Relaxed crystal structures

Li3MgBiSe (R3m), relaxed in r2SCAN+rVV10:
{"group": "R3m", "cell": {"a": 4.586, "c": 21.895}, "sites": [["Bi", "3a", 0, 0, 0], ["Se", "3a", 0, 0, 0.5003], ["Mg", "3a", 0, 0, 0.3792], ["Li", "3a", 0, 0, 0.1321], ["Li", "3a", 0, 0, 0.62], ["Li", "3a", 0, 0, 0.8706]]}

KMg2BiSe (P2/m), relaxed in r2SCAN+rVV10:
{"group": "P2/m", "cell": {"a": 7.879, "b": 4.642, "c": 8.306, "beta": 89.76}, "sites": [["K", "1a", 0, 0, 0], ["K", "1e", 0.5, 0.5, 0], ["Bi", "2m", 0.3331, 0, 0.2651], ["Se", "2n", 0.8366, 0.5, 0.2978], ["Mg", "2m", 0.326, 0, 0.6154], ["Mg", "2n", 0.8368, 0.5, 0.6255]]}

NaMg2BiSe (P21/c), relaxed in r2SCAN+rVV10:
{"group": "P2_1/c", "cell": {"a": 7.616, "b": 9.085, "c": 7.845, "beta": 90.4}, "sites": [["Na", "4e", -0.0097, 0.1335, 0.7435], ["Bi", "4e", 0.2355, 0.1179, 0.084], ["Se", "4e", 0.284, 0.6301, 0.0753], ["Mg", "4e", 0.6219, 0.1275, 0.0952], ["Mg", "4e", 0.6409, 0.6222, 0.0743]]}

KMg2BiSe (P21/c), relaxed in r2SCAN+rVV10:
{"group": "P2_1/c", "cell": {"a": 8.342, "b": 9.164, "c": 7.919, "beta": 90.9}, "sites": [["K", "4e", -0.0117, 0.1323, 0.7367], ["Bi", "4e", 0.2604, 0.1181, 0.0796], ["Se", "4e", 0.3033, 0.6294, 0.0768], ["Mg", "4e", 0.6106, 0.1283, 0.0931], ["Mg", "4e", 0.6295, 0.6215, 0.0778]]}

Na3MgBiSe (Cc), relaxed in r2SCAN+rVV10:
{"group": "Cc", "cell": {"a": 9.823, "b": 9.857, "c": 8.34, "beta": 124.6}, "sites": [["Bi", "4a", 0.018, 0.1381, 0], ["Se", "4a", 0.487, 0.1063, -0.0022], ["Mg", "4a", 0.3785, 0.126, 0.248], ["Na", "4a", 0.8727, 0.1292, 0.2506], ["Na", "4a", 0.6334, 0.8825, 0.2684], ["Na", "4a", 0.6297, 0.3683, 0.229]]}

CsMg2BiSe (Cmcm), relaxed in r2SCAN+rVV10:
{"group": "Cmcm", "cell": {"a": 6.523, "b": 15.666, "c": 6.494}, "sites": [["Cs", "4c", 0, 0.7484, 0.25], ["Bi", "4c", 0, 0.1145, 0.25], ["Se", "4c", 0, 0.4153, 0.25], ["Mg", "8e", 0.2468, 0, 0]]}

CsLiMg3Bi2Se (Aem2), relaxed in r2SCAN+rVV10:
{"group": "Aem2", "cell": {"a": 11.218, "b": 9.276, "c": 9.413}, "sites": [["Cs", "4b", 0.5, 0, 0.25], ["Bi", "4a", 0, 0, 0.2557], ["Bi", "4c", 0.3103, 0.25, 0.0026], ["Se", "4c", 0.2699, 0.25, 0.511], ["Li", "4c", 0.16, 0.25, 0.259], ["Mg", "4c", 0.1606, 0.25, 0.7566], ["Mg", "8d", 0.16, -0.0001, 0.5055]]}

CsLi3Mg3Bi2Se2 (I-4m2), relaxed in r2SCAN+rVV10:
{"group": "I-4m2", "cell": {"a": 4.588, "c": 27.845}, "sites": [["Cs", "2c", 0, 0.5, 0.25], ["Mg", "2a", 0, 0, 0], ["Li", "2b", 0, 0, 0.5], ["Li", "4e", 0, 0, 0.1255], ["Mg", "4e", 0, 0, 0.3775], ["Bi", "4f", 0, 0.5, 0.0618], ["Se", "4f", 0, 0.5, 0.8287]]}

Rb2NaCaBiSe (P4/nmm), relaxed in r2SCAN+rVV10:
{"group": "P4/nmm", "origin": 2, "cell": {"a": 5.21, "c": 16.099}, "sites": [["Ca", "2a", 0.75, 0.25, 0], ["Na", "2b", 0.75, 0.25, 0.5], ["Bi", "2c", 0.25, 0.25, 0.1146], ["Rb", "2c", 0.25, 0.25, 0.7986], ["Rb", "2c", 0.25, 0.25, 0.3481], ["Se", "2c", 0.25, 0.25, 0.5871]]}

CsMgZnBiSe (C2221), relaxed in r2SCAN:
{"group": "C222_1", "cell": {"a": 6.345, "b": 16.012, "c": 6.301}, "sites": [["Cs", "4b", 0, 0.7476, 0.25], ["Bi", "4b", 0, 0.1112, 0.25], ["Se", "4b", 0, 0.4136, 0.25], ["Mg", "4a", 0.2578, 0, 0], ["Zn", "4a", 0.7707, 0, 0]]}

K2Mg4Bi2TeSe (P21), relaxed in r2SCAN+rVV10:
{"group": "P2_1", "cell": {"a": 8.408, "b": 9.316, "c": 8.076, "beta": 90.4}, "sites": [["K", "2a", 0.9947, 0.131, 0.4869], ["K", "2a", 0.0044, 0.8743, -0.0004], ["Bi", "2a", 0.2626, 0.1266, 0.832], ["Bi", "2a", 0.7362, 0.8863, 0.6662], ["Se", "2a", 0.3048, 0.631, 0.8286], ["Te", "2a", 0.7183, 0.3747, 0.6699], ["Mg", "2a", 0.6107, 0.1237, 0.8486], ["Mg", "2a", 0.3892, 0.876, 0.6719], ["Mg", "2a", 0.6288, 0.6355, 0.8327], ["Mg", "2a", 0.3694, 0.3835, 0.6715]]}

KMg2BiSe (Cmcm), relaxed in r2SCAN+rVV10:
{"group": "Cmcm", "cell": {"a": 6.417, "b": 14.788, "c": 6.39}, "sites": [["K", "4c", 0, 0.7487, 0.25], ["Bi", "4c", 0, 0.1259, 0.25], ["Se", "4c", 0, 0.4096, 0.25], ["Mg", "8e", 0.2458, 0, 0]]}

KMg2BiSe (P21/m), relaxed in r2SCAN+rVV10:
{"group": "P2_1/m", "cell": {"a": 6.43, "b": 6.381, "c": 7.868, "beta": 110.17}, "sites": [["K", "2e", 0.7243, 0.25, 0.4967], ["Bi", "2e", 0.1123, 0.25, 0.2523], ["Se", "2e", 0.4287, 0.25, 0.8198], ["Mg", "4f", 0.2431, 0.0003, -0.0049]]}

KMg2BiSe (P21/c), relaxed in r2SCAN+rVV10:
{"group": "P2_1/c", "cell": {"a": 9.028, "b": 11.666, "c": 11.271, "beta": 90.66}, "sites": [["K", "4e", 0.122, 0.3218, 0.2605], ["K", "4e", 0.6455, 0.3156, 0.2452], ["Mg", "4e", 0.1265, 0.5981, 0.0498], ["Mg", "4e", 0.6264, 0.6221, 0.0362], ["Mg", "4e", 0.1287, 0.0477, 0.1095], ["Mg", "4e", 0.624, 0.0506, 0.0902], ["Bi", "4e", 0.1194, 0.6691, 0.4845], ["Se", "4e", 0.6296, 0.651, 0.4774], ["Se", "4e", 0.1286, 0.0414, 0.3521], ["Bi", "4e", 0.612, 0.0249, 0.3351]]}
